Relaxed structures: Pm-3m CsCl(110) on Pnma SrSnO3(001)

2 cells of CsCl(110) on 1 of SrSnO3(001), with [1-10] along [100]; the film is strained by −1.2% and −1.3% in the plane and +0.9% along its normal. The learned potential PET-MAD placed the film on the substrate, for up to three pairs of terminations. DFT then relaxed up to 6 Å on each side of the interface, with the rest of the substrate held and the rest of the film rigid, and the same atoms of each slab alone.

The interface (14 Cl, 14 Cs, 42 O, 14 Sn and 14 Sr atoms), relaxed in r2SCAN+rVV10:
98
Lattice="5.7189 0 0 0 8.081 0 0 0 53.76" pbc="T T F"
O 1.72 4.113 7.455
O 1.72 8.008 7.456
O 5.391 2.02 8.032
Sr 2.829 2.022 8.172
Sr 2.865 6.062 8.375
Sn 0.104 0.051 8.54
Sn 0.104 3.989 8.539
O 5.427 6.061 8.631
O 4.044 0.218 9.593
O 4.045 3.822 9.594
O 1.123 0.256 10.262
O 1.123 3.783 10.261
O 2.738 6.06 10.906
Sn 2.858 -0.001 11.301
Sn 2.857 4.04 11.301
Sr 5.521 2.021 11.355
Sr 0.133 6.061 11.352
O 2.976 2.02 11.689
O 4.475 4.323 12.559
O 4.475 7.799 12.559
O 1.615 4.323 12.934
O 1.615 7.799 12.934
O 0.071 2.02 13.796
Sr 3.007 6.061 14.147
Sn 0 0 14.176
Sr 2.712 2.02 14.205
Sn 0 4.04 14.176
O 5.648 6.061 14.557
O 4.103 0.282 15.418
O 4.103 3.758 15.418
O 1.244 0.282 15.793
O 1.244 3.758 15.793
O 2.789 6.061 16.655
Sn 2.859 0 17.035
Sr 5.571 2.02 17.006
Sn 2.859 4.04 17.035
Sr 0.148 6.061 17.064
O 2.93 2.02 17.416
O 4.475 4.323 18.277
O 4.475 7.799 18.277
O 1.615 4.323 18.652
O 1.615 7.799 18.652
O 0.071 2.02 19.514
Sn 0 0 19.894
Sr 2.712 2.02 19.924
Sn 0 4.04 19.894
Sr 3.007 6.061 19.865
O 5.648 6.061 20.275
O 4.103 0.282 21.137
O 4.103 3.758 21.137
O 1.265 0.274 21.523
O 1.265 3.767 21.523
O 2.766 6.061 22.394
Sr 5.59 2.02 22.713
Sr 0.2 6.063 22.731
Sn 2.882 0 22.782
Sn 2.881 4.041 22.782
O 2.957 2.021 23.172
O 4.627 4.257 23.804
O 4.627 7.867 23.808
O 1.727 4.271 24.506
O 1.727 7.853 24.506
O 0.268 2.023 25.367
Sn 5.66 4.074 25.519
Sn 5.663 8.051 25.524
Sr 2.788 2.019 25.714
O 0.201 6.061 25.945
Sr 2.798 6.063 25.96
O 4.103 0.1 26.672
O 4.102 3.944 26.671
Cl 1.577 0.048 28.3
Cl 1.591 4.022 28.349
Cs 4.58 2.03 28.835
Cs 4.681 6.067 28.824
Cs 1.722 2.035 31.564
Cs 1.746 6.072 31.582
Cl 4.589 0.005 31.693
Cl 4.589 4.059 31.697
Cl 1.733 0.014 34.534
Cs 4.593 2.034 34.534
Cl 1.733 4.054 34.534
Cs 4.593 6.074 34.534
Cl 4.593 0.014 37.455
Cs 1.733 2.034 37.455
Cl 4.593 4.054 37.455
Cs 1.733 6.074 37.455
Cl 1.733 0.014 40.375
Cs 4.593 2.034 40.375
Cl 1.733 4.054 40.375
Cs 4.593 6.074 40.375
Cl 4.594 0.013 43.33
Cs 1.741 2.039 43.311
Cl 4.594 4.054 43.33
Cs 1.741 6.079 43.311
Cl 1.725 0.014 46.203
Cs 4.589 2.035 46.225
Cl 1.725 4.054 46.203
Cs 4.589 6.075 46.225

The strained slab of Pm-3m CsCl(110) alone (14 Cl and 14 Cs atoms), relaxed in r2SCAN+rVV10:
28
Lattice="5.7189 0 0 0 8.081 0 0 0 30.72" pbc="T T F"
Cl 1.763 0.024 6.615
Cs 4.627 2.045 6.588
Cl 1.763 4.064 6.615
Cs 4.627 6.085 6.588
Cl 4.628 0.022 9.488
Cs 1.77 2.043 9.509
Cl 4.628 4.063 9.488
Cs 1.77 6.083 9.509
Cl 1.772 0.023 12.441
Cs 4.631 2.043 12.441
Cl 1.772 4.063 12.441
Cs 4.631 6.083 12.441
Cl 4.631 0.023 15.362
Cs 1.772 2.043 15.362
Cl 4.631 4.063 15.362
Cs 1.772 6.083 15.362
Cl 1.772 0.023 18.282
Cs 4.631 2.043 18.282
Cl 1.772 4.063 18.282
Cs 4.631 6.083 18.282
Cl 4.633 0.022 21.237
Cs 1.78 2.048 21.218
Cl 4.633 4.063 21.237
Cs 1.78 6.089 21.218
Cl 1.764 0.023 24.11
Cs 4.628 2.044 24.132
Cl 1.764 4.064 24.11
Cs 4.628 6.085 24.132

The interface (14 Cl, 14 Cs, 42 O, 14 Sn and 14 Sr atoms), relaxed in r2SCAN+rVV10:
98
Lattice="5.7189 0 0 0 8.081 0 0 0 53.76" pbc="T T F"
O 3.877 4.15 7.128
O 1.741 7.946 7.23
O 0.167 2.074 7.894
Sr 2.769 2.086 8.026
Sr 2.857 6.077 8.221
Sn 5.439 4.011 8.318
Sn 0.165 0.056 8.358
O 5.6 6.061 8.564
O 4.072 0.272 9.339
O 1.373 3.887 9.628
O 4.222 3.526 9.803
O 1.148 0.187 10.1
O 2.856 6.059 10.749
Sn 2.881 0.006 11.132
Sn 2.849 4.03 11.146
Sr 5.653 2.052 11.166
Sr 0.142 6.07 11.174
O 2.812 2.007 11.557
O 4.475 4.323 12.392
O 4.475 7.799 12.392
O 1.615 4.323 12.767
O 1.615 7.799 12.767
O 0.071 2.02 13.629
Sn 0 0 14.009
Sr 2.712 2.02 14.038
Sn 0 4.04 14.009
Sr 3.007 6.061 13.98
O 5.648 6.061 14.389
O 4.103 0.282 15.251
O 4.103 3.758 15.251
O 1.244 0.282 15.626
O 1.244 3.758 15.626
O 2.789 6.061 16.488
Sr 5.571 2.02 16.839
Sn 2.859 0 16.868
Sn 2.859 4.04 16.868
Sr 0.148 6.061 16.897
O 2.93 2.02 17.249
O 4.475 4.323 18.11
O 4.475 7.799 18.11
O 1.615 4.323 18.485
O 1.615 7.799 18.485
O 0.071 2.02 19.347
Sn 0 0 19.727
Sn 0 4.04 19.727
Sr 3.007 6.061 19.698
Sr 2.712 2.02 19.756
O 5.648 6.061 20.108
O 4.103 0.282 20.969
O 4.103 3.758 20.969
O 1.277 3.731 21.287
O 1.228 0.229 21.399
O 2.934 6.069 22.165
Sr 5.568 2.011 22.543
Sr 0.042 6.023 22.53
Sn 2.866 4.045 22.596
Sn 2.848 8.062 22.631
O 2.866 2.014 23.024
O 4.614 7.888 23.605
O 1.483 4.582 23.901
O 4.338 4.21 24.085
O 1.731 7.793 24.465
O 0.127 2.009 25.126
Sn 0.251 4.07 25.337
Sn 5.599 8.008 25.319
Sr 2.855 1.98 25.664
O 5.574 6.003 25.888
Sr 2.927 6.018 25.982
O 4.128 0.15 26.555
O 1.706 3.904 26.625
Cl 2.896 2.029 29.036
Cl 2.877 6.103 28.987
Cs 5.649 0.033 29.124
Cs 0.127 4.066 29.125
Cs 2.872 0.036 31.964
Cl 0.035 2.053 31.997
Cs 2.914 4.066 31.954
Cl 0.033 6.093 31.979
Cs 0.035 0.033 34.884
Cl 2.894 2.054 34.884
Cs 0.035 4.074 34.884
Cl 2.894 6.094 34.884
Cs 2.894 0.033 37.804
Cl 0.035 2.054 37.804
Cs 2.894 4.074 37.804
Cl 0.035 6.094 37.804
Cs 0.035 0.033 40.725
Cl 2.894 2.054 40.725
Cs 0.035 4.074 40.725
Cl 2.894 6.094 40.725
Cs 2.902 0.039 43.661
Cl 0.036 2.053 43.679
Cs 2.902 4.079 43.661
Cl 0.036 6.094 43.679
Cs 0.031 0.035 46.574
Cl 2.886 2.054 46.553
Cs 0.031 4.075 46.574
Cl 2.886 6.094 46.553
